Relaxed surfaces of Ba2SrB18 (P4/mmm)

Miller indices refer to the conventional cell with roughly a = 4.3 Å, c = 12.8 Å. A slab's termination, or an adsorbate's site, needn't be the most stable one. Unless it was free, the lattice is the bulk crystal's, which may come from another functional.

A (110) slab (54 B, 6 Ba and 3 Sr atoms), relaxed in r2SCAN with the first 36 atoms held:
63
Lattice="5.9987 0 0 0 12.7273 0 0 0 23.9139" pbc="T T F"
Ba 2.999 4.222 6.685
Ba 2.999 8.505 6.685
B 0 0.868 6.821
B 0 3.34 6.835
B 0 5.124 6.817
B 0 7.603 6.817
B 0 9.388 6.835
B 0 11.859 6.821
Sr 2.999 0 6.915
B 0.948 2.099 7.467
B 5.051 2.099 7.467
B 0.946 6.364 7.452
B 5.052 6.364 7.452
B 0.948 10.628 7.467
B 5.051 10.628 7.467
B 2.121 2.096 8.746
B 3.877 2.096 8.746
B 2.124 6.364 8.737
B 3.874 6.364 8.737
B 2.121 10.631 8.746
B 3.877 10.631 8.746
Sr 0 0 9.649
B 2.999 0.851 9.649
B 2.999 3.348 9.649
Ba 0 4.226 9.649
B 2.999 5.108 9.649
B 2.999 7.619 9.649
Ba 0 8.501 9.649
B 2.999 9.379 9.649
B 2.999 11.877 9.649
B 2.114 2.089 10.535
B 3.885 2.089 10.535
B 2.115 6.364 10.534
B 3.884 6.364 10.534
B 2.114 10.638 10.535
B 3.885 10.638 10.535
B 0.889 2.096 11.75
B 5.11 2.096 11.75
B 0.894 6.364 11.79
B 5.105 6.364 11.79
B 0.889 10.631 11.75
B 5.11 10.631 11.75
Sr 2.999 0 12.416
B 0 0.83 12.579
B 0 11.898 12.579
B 0 3.347 12.676
Ba 2.999 4.194 12.671
B 0 5.09 12.676
B 0 7.637 12.676
Ba 2.999 8.534 12.671
B 0 9.38 12.676
B 0.875 2.027 13.541
B 5.124 2.027 13.541
B 0.875 10.7 13.541
B 5.124 10.7 13.541
B 0.879 6.364 13.589
B 5.12 6.364 13.589
B 2.222 1.875 14.422
B 3.777 1.875 14.422
B 2.222 10.852 14.422
B 3.777 10.852 14.422
B 2.223 6.364 14.491
B 3.776 6.364 14.491

A (110) slab (54 B, 6 Ba and 3 Sr atoms), relaxed in r2SCAN with the first 33 atoms held:
63
Lattice="5.9987 0 0 0 12.7273 0 0 0 23.9139" pbc="T T F"
B 2.223 6.364 6.94
B 3.776 6.364 6.94
B 2.222 1.882 6.981
B 3.777 1.882 6.981
B 2.222 10.845 6.981
B 3.777 10.845 6.981
B 0.88 6.364 7.844
B 5.119 6.364 7.844
B 0.875 2.032 7.862
B 5.124 2.032 7.862
B 0.875 10.696 7.862
B 5.124 10.696 7.862
B 0 3.347 8.735
Ba 2.999 4.192 8.749
B 0 5.091 8.746
B 0 7.637 8.746
Ba 2.999 8.536 8.749
B 0 9.381 8.735
B 0 0.828 8.816
B 0 11.899 8.816
Sr 2.999 0 8.99
B 0.884 6.364 9.649
B 5.115 6.364 9.649
B 0.886 2.089 9.651
B 5.113 2.089 9.651
B 0.886 10.638 9.651
B 5.113 10.638 9.651
B 2.114 2.089 10.879
B 3.885 2.089 10.879
B 2.115 6.364 10.88
B 3.884 6.364 10.88
B 2.114 10.638 10.879
B 3.885 10.638 10.879
Sr 0 0 11.704
Ba 0 4.234 11.703
Ba 0 8.493 11.703
B 2.999 0.854 11.763
B 2.999 3.355 11.753
B 2.999 5.105 11.755
B 2.999 7.623 11.755
B 2.999 9.372 11.753
B 2.999 11.874 11.763
B 2.122 2.102 12.662
B 3.877 2.102 12.662
B 2.126 6.364 12.669
B 3.873 6.364 12.669
B 2.122 10.626 12.662
B 3.877 10.626 12.662
B 0.947 2.102 13.932
B 5.052 2.102 13.932
B 0.946 6.364 13.945
B 5.053 6.364 13.945
B 0.947 10.625 13.932
B 5.052 10.625 13.932
Sr 2.999 0 14.487
B 0 0.867 14.573
B 0 3.346 14.558
B 0 5.121 14.576
B 0 7.606 14.576
B 0 9.382 14.558
B 0 11.861 14.573
Ba 2.999 4.224 14.721
Ba 2.999 8.504 14.721

A (110) slab with O added as an adsorbate (54 B, 6 Ba, 1 O and 3 Sr atoms), relaxed in r2SCAN with the first 36 atoms held:
64
Lattice="5.9987 0 0 0 12.7273 0 0 0 23.9139" pbc="T T F"
Ba 2.999 4.222 6.685
Ba 2.999 8.505 6.685
B 0 0.868 6.821
B 0 3.34 6.835
B 0 5.124 6.817
B 0 7.603 6.817
B 0 9.388 6.835
B 0 11.859 6.821
Sr 2.999 0 6.915
B 0.948 2.099 7.467
B 5.051 2.099 7.467
B 0.946 6.364 7.452
B 5.052 6.364 7.452
B 0.948 10.628 7.467
B 5.051 10.628 7.467
B 2.121 2.096 8.746
B 3.877 2.096 8.746
B 2.124 6.364 8.737
B 3.874 6.364 8.737
B 2.121 10.631 8.746
B 3.877 10.631 8.746
Sr 0 0 9.649
B 2.999 0.851 9.649
B 2.999 3.348 9.649
Ba 0 4.226 9.649
B 2.999 5.108 9.649
B 2.999 7.619 9.649
Ba 0 8.501 9.649
B 2.999 9.379 9.649
B 2.999 11.877 9.649
B 2.114 2.089 10.535
B 3.885 2.089 10.535
B 2.115 6.364 10.534
B 3.884 6.364 10.534
B 2.114 10.638 10.535
B 3.885 10.638 10.535
B 0.886 2.085 11.753
B 5.113 2.085 11.753
B 0.893 6.361 11.787
B 5.106 6.361 11.787
B 0.894 10.627 11.755
B 5.105 10.627 11.755
Sr 3 0.025 12.504
B 0 0.835 12.586
Ba 2.999 8.525 12.622
B 0 11.887 12.591
B 0 3.349 12.694
Ba 2.999 4.214 12.653
B 0 5.093 12.679
B 0 7.638 12.664
B 0 9.369 12.652
B 0.845 2.044 13.537
B 5.154 2.044 13.537
B 0.877 10.676 13.544
B 5.122 10.676 13.544
B 0.879 6.373 13.585
B 5.12 6.373 13.585
B 2.225 10.764 14.427
B 3.774 10.764 14.427
B 2.193 1.934 14.473
B 3.806 1.934 14.473
B 2.223 6.386 14.481
B 3.776 6.386 14.481
O 2.999 2.744 15.281

A (110) slab with O added as an adsorbate (54 B, 6 Ba, 1 O and 3 Sr atoms), relaxed in r2SCAN with the first 33 atoms held:
64
Lattice="5.9987 0 0 0 12.7273 0 0 0 23.9139" pbc="T T F"
B 2.223 6.364 6.94
B 3.776 6.364 6.94
B 2.222 1.882 6.981
B 3.777 1.882 6.981
B 2.222 10.845 6.981
B 3.777 10.845 6.981
B 0.88 6.364 7.844
B 5.119 6.364 7.844
B 0.875 2.032 7.862
B 5.124 2.032 7.862
B 0.875 10.696 7.862
B 5.124 10.696 7.862
B 0 3.347 8.735
Ba 2.999 4.192 8.749
B 0 5.091 8.746
B 0 7.637 8.746
Ba 2.999 8.536 8.749
B 0 9.381 8.735
B 0 0.828 8.816
B 0 11.899 8.816
Sr 2.999 0 8.99
B 0.884 6.364 9.649
B 5.115 6.364 9.649
B 0.886 2.089 9.651
B 5.113 2.089 9.651
B 0.886 10.638 9.651
B 5.113 10.638 9.651
B 2.114 2.089 10.879
B 3.885 2.089 10.879
B 2.115 6.364 10.88
B 3.884 6.364 10.88
B 2.114 10.638 10.879
B 3.885 10.638 10.879
B 2.999 0.848 11.748
B 2.999 7.629 11.739
Ba 0 8.497 11.702
B 2.999 9.373 11.744
Sr 0 12.725 11.711
B 2.999 3.353 11.767
Ba 0 4.234 11.769
B 2.999 5.107 11.77
B 2.999 11.872 11.754
B 2.13 2.079 12.66
B 3.869 2.079 12.66
B 2.132 6.387 12.667
B 3.866 6.387 12.667
B 2.123 10.625 12.652
B 3.875 10.625 12.652
B 0.987 2.022 13.924
B 5.012 2.022 13.924
B 0.982 6.447 13.934
B 5.016 6.447 13.934
B 0.947 10.625 13.913
B 5.051 10.625 13.913
B 0 9.399 14.543
Sr 2.999 12.695 14.483
B 0 0.83 14.571
B 0 7.646 14.575
B 0 11.842 14.559
Ba 2.999 8.536 14.724
B 0 3.029 14.757
Ba 2.999 4.224 14.758
B 0 5.447 14.781
O 0 4.229 15.528

A (110) slab with S added as an adsorbate (54 B, 6 Ba, 1 S and 3 Sr atoms), relaxed in r2SCAN with the first 36 atoms held:
64
Lattice="5.9987 0 0 0 12.7273 0 0 0 23.9139" pbc="T T F"
Ba 2.999 4.222 6.685
Ba 2.999 8.505 6.685
B 0 0.868 6.821
B 0 3.34 6.835
B 0 5.124 6.817
B 0 7.603 6.817
B 0 9.388 6.835
B 0 11.859 6.821
Sr 2.999 0 6.915
B 0.948 2.099 7.467
B 5.051 2.099 7.467
B 0.946 6.364 7.452
B 5.052 6.364 7.452
B 0.948 10.628 7.467
B 5.051 10.628 7.467
B 2.121 2.096 8.746
B 3.877 2.096 8.746
B 2.124 6.364 8.737
B 3.874 6.364 8.737
B 2.121 10.631 8.746
B 3.877 10.631 8.746
Sr 0 0 9.649
B 2.999 0.851 9.649
B 2.999 3.348 9.649
Ba 0 4.226 9.649
B 2.999 5.108 9.649
B 2.999 7.619 9.649
Ba 0 8.501 9.649
B 2.999 9.379 9.649
B 2.999 11.877 9.649
B 2.114 2.089 10.535
B 3.885 2.089 10.535
B 2.115 6.364 10.534
B 3.884 6.364 10.534
B 2.114 10.638 10.535
B 3.885 10.638 10.535
B 0.891 2.098 11.751
B 5.108 2.098 11.751
B 0.878 6.352 11.775
B 5.121 6.352 11.775
B 0.889 10.627 11.753
B 5.11 10.627 11.753
Sr 2.999 0.001 12.424
B 0 0.831 12.582
B 0 11.896 12.585
B 0 3.347 12.675
Ba 2.999 4.258 12.696
B 0 5.094 12.686
B 0 7.629 12.718
Ba 2.999 8.521 12.653
B 0 9.378 12.685
B 0.876 2.036 13.539
B 5.123 2.036 13.539
B 0.875 10.692 13.543
B 5.124 10.692 13.543
B 0.861 6.363 13.571
B 5.138 6.363 13.571
B 2.224 1.9 14.417
B 3.775 1.9 14.417
B 2.223 10.827 14.42
B 3.775 10.827 14.42
B 2.175 6.414 14.583
B 3.824 6.414 14.583
S 2.999 7.261 15.937

A (110) slab with S added as an adsorbate (54 B, 6 Ba, 1 S and 3 Sr atoms), relaxed in r2SCAN with the first 36 atoms held:
64
Lattice="5.9987 0 0 0 12.7273 0 0 0 23.9139" pbc="T T F"
Ba 2.999 4.222 6.685
Ba 2.999 8.505 6.685
B 0 0.868 6.821
B 0 3.34 6.835
B 0 5.124 6.817
B 0 7.603 6.817
B 0 9.388 6.835
B 0 11.859 6.821
Sr 2.999 0 6.915
B 0.948 2.099 7.467
B 5.051 2.099 7.467
B 0.946 6.364 7.452
B 5.052 6.364 7.452
B 0.948 10.628 7.467
B 5.051 10.628 7.467
B 2.121 2.096 8.746
B 3.877 2.096 8.746
B 2.124 6.364 8.737
B 3.874 6.364 8.737
B 2.121 10.631 8.746
B 3.877 10.631 8.746
Sr 0 0 9.649
B 2.999 0.851 9.649
B 2.999 3.348 9.649
Ba 0 4.226 9.649
B 2.999 5.108 9.649
B 2.999 7.619 9.649
Ba 0 8.501 9.649
B 2.999 9.379 9.649
B 2.999 11.877 9.649
B 2.114 2.089 10.535
B 3.885 2.089 10.535
B 2.115 6.364 10.534
B 3.884 6.364 10.534
B 2.114 10.638 10.535
B 3.885 10.638 10.535
B 0.885 2.101 11.748
B 0.885 10.626 11.748
B 5.11 2.099 11.751
B 0.898 6.364 11.796
B 5.103 6.364 11.795
B 5.11 10.628 11.751
Sr 2.982 0 12.347
B 0.004 0.83 12.562
B 0.004 11.897 12.562
B 5.99 3.336 12.692
Ba 3.01 4.133 12.74
B 0 5.087 12.684
B 0 7.641 12.684
Ba 3.01 8.595 12.74
B 5.99 9.391 12.692
B 0.852 1.996 13.536
B 5.126 1.983 13.532
B 0.852 10.732 13.536
B 5.126 10.744 13.532
B 0.881 6.364 13.594
B 5.121 6.364 13.595
B 2.221 1.821 14.423
B 2.221 10.906 14.423
B 3.787 1.69 14.489
B 2.225 6.364 14.49
B 3.777 6.364 14.492
B 3.787 11.037 14.489
S 3.184 0 15.268

A (110) slab (54 B, 6 Ba and 3 Sr atoms), relaxed in HSE06+D4 with the first 36 atoms held:
63
Lattice="5.9987 0 0 0 12.7273 0 0 0 23.9139" pbc="T T F"
Ba 2.999 4.222 6.685
Ba 2.999 8.505 6.685
B 0 0.868 6.821
B 0 3.34 6.835
B 0 5.124 6.817
B 0 7.603 6.817
B 0 9.388 6.835
B 0 11.859 6.821
Sr 2.999 0 6.915
B 0.948 2.099 7.467
B 5.051 2.099 7.467
B 0.946 6.364 7.452
B 5.052 6.364 7.452
B 0.948 10.628 7.467
B 5.051 10.628 7.467
B 2.121 2.096 8.746
B 3.877 2.096 8.746
B 2.124 6.364 8.737
B 3.874 6.364 8.737
B 2.121 10.631 8.746
B 3.877 10.631 8.746
Sr 0 0 9.649
B 2.999 0.851 9.649
B 2.999 3.348 9.649
Ba 0 4.226 9.649
B 2.999 5.108 9.649
B 2.999 7.619 9.649
Ba 0 8.501 9.649
B 2.999 9.379 9.649
B 2.999 11.877 9.649
B 2.114 2.089 10.535
B 3.885 2.089 10.535
B 2.115 6.364 10.534
B 3.884 6.364 10.534
B 2.114 10.638 10.535
B 3.885 10.638 10.535
B 0.885 2.098 11.731
B 5.114 2.098 11.731
B 0.885 10.629 11.731
B 5.114 10.629 11.731
B 0.896 6.364 11.779
B 5.103 6.364 11.779
Sr 2.999 0 12.336
B 0 0.826 12.545
B 0 11.901 12.545
Ba 2.999 4.174 12.65
B 0 5.09 12.648
B 0 7.637 12.648
Ba 2.999 8.554 12.65
B 0 3.341 12.656
B 0 9.386 12.656
B 0.869 2.012 13.51
B 5.13 2.012 13.51
B 0.869 10.715 13.51
B 5.13 10.715 13.51
B 0.869 6.364 13.565
B 5.13 6.364 13.565
B 2.219 1.811 14.375
B 3.779 1.811 14.375
B 2.219 10.916 14.375
B 3.779 10.916 14.375
B 2.224 6.364 14.453
B 3.775 6.364 14.453

A (110) slab with O added as an adsorbate (54 B, 6 Ba, 1 O and 3 Sr atoms), relaxed in HSE06+D4 with the first 36 atoms held:
64
Lattice="5.9987 0 0 0 12.7273 0 0 0 23.9139" pbc="T T F"
Ba 2.999 4.222 6.685
Ba 2.999 8.505 6.685
B 0 0.868 6.821
B 0 3.34 6.835
B 0 5.124 6.817
B 0 7.603 6.817
B 0 9.388 6.835
B 0 11.859 6.821
Sr 2.999 0 6.915
B 0.948 2.099 7.467
B 5.051 2.099 7.467
B 0.946 6.364 7.452
B 5.052 6.364 7.452
B 0.948 10.628 7.467
B 5.051 10.628 7.467
B 2.121 2.096 8.746
B 3.877 2.096 8.746
B 2.124 6.364 8.737
B 3.874 6.364 8.737
B 2.121 10.631 8.746
B 3.877 10.631 8.746
Sr 0 0 9.649
B 2.999 0.851 9.649
B 2.999 3.348 9.649
Ba 0 4.226 9.649
B 2.999 5.108 9.649
B 2.999 7.619 9.649
Ba 0 8.501 9.649
B 2.999 9.379 9.649
B 2.999 11.877 9.649
B 2.114 2.089 10.535
B 3.885 2.089 10.535
B 2.115 6.364 10.534
B 3.884 6.364 10.534
B 2.114 10.638 10.535
B 3.885 10.638 10.535
B 0.882 2.088 11.734
B 5.117 2.088 11.734
B 0.892 10.624 11.74
B 5.107 10.624 11.74
B 0.892 6.356 11.768
B 5.107 6.356 11.768
Sr 3 0.036 12.475
B 0 0.84 12.567
Ba 2.999 4.217 12.602
B 0 5.095 12.647
B 0 7.641 12.633
Ba 2.999 8.526 12.57
B 0 9.366 12.617
B 0 11.887 12.575
B 0 3.351 12.664
B 0.84 2.053 13.507
B 5.159 2.053 13.507
B 0.868 10.672 13.517
B 5.131 10.672 13.517
B 0.871 6.383 13.552
B 5.128 6.383 13.552
B 2.197 1.949 14.431
B 3.802 1.949 14.431
B 2.221 6.409 14.434
B 3.778 6.409 14.434
B 2.224 10.747 14.383
B 3.775 10.747 14.383
O 2.999 2.749 15.239

A (110) slab with S added as an adsorbate (54 B, 6 Ba, 1 S and 3 Sr atoms), relaxed in HSE06+D4 with the first 36 atoms held:
64
Lattice="5.9987 0 0 0 12.7273 0 0 0 23.9139" pbc="T T F"
Ba 2.999 4.222 6.685
Ba 2.999 8.505 6.685
B 0 0.868 6.821
B 0 3.34 6.835
B 0 5.124 6.817
B 0 7.603 6.817
B 0 9.388 6.835
B 0 11.859 6.821
Sr 2.999 0 6.915
B 0.948 2.099 7.467
B 5.051 2.099 7.467
B 0.946 6.364 7.452
B 5.052 6.364 7.452
B 0.948 10.628 7.467
B 5.051 10.628 7.467
B 2.121 2.096 8.746
B 3.877 2.096 8.746
B 2.124 6.364 8.737
B 3.874 6.364 8.737
B 2.121 10.631 8.746
B 3.877 10.631 8.746
Sr 0 0 9.649
B 2.999 0.851 9.649
B 2.999 3.348 9.649
Ba 0 4.226 9.649
B 2.999 5.108 9.649
B 2.999 7.619 9.649
Ba 0 8.501 9.649
B 2.999 9.379 9.649
B 2.999 11.877 9.649
B 2.114 2.089 10.535
B 3.885 2.089 10.535
B 2.115 6.364 10.534
B 3.884 6.364 10.534
B 2.114 10.638 10.535
B 3.885 10.638 10.535
B 0.887 2.099 11.732
B 5.112 2.099 11.732
B 0.884 10.625 11.731
B 5.115 10.625 11.731
B 0.876 6.352 11.757
B 5.123 6.352 11.757
Sr 2.999 12.724 12.344
B 0 0.827 12.548
Ba 2.999 8.541 12.613
B 0 11.897 12.553
B 0 3.341 12.657
Ba 2.999 4.244 12.669
B 0 5.094 12.664
B 0 7.628 12.692
B 0 9.382 12.666
B 0.869 2.02 13.509
B 5.129 2.02 13.509
B 0.856 6.363 13.539
B 5.143 6.363 13.539
B 0.869 10.704 13.51
B 5.13 10.704 13.51
B 2.221 1.829 14.369
B 3.778 1.829 14.369
B 2.221 10.888 14.371
B 3.778 10.888 14.371
B 2.177 6.424 14.536
B 3.822 6.424 14.536
S 2.999 7.287 15.871
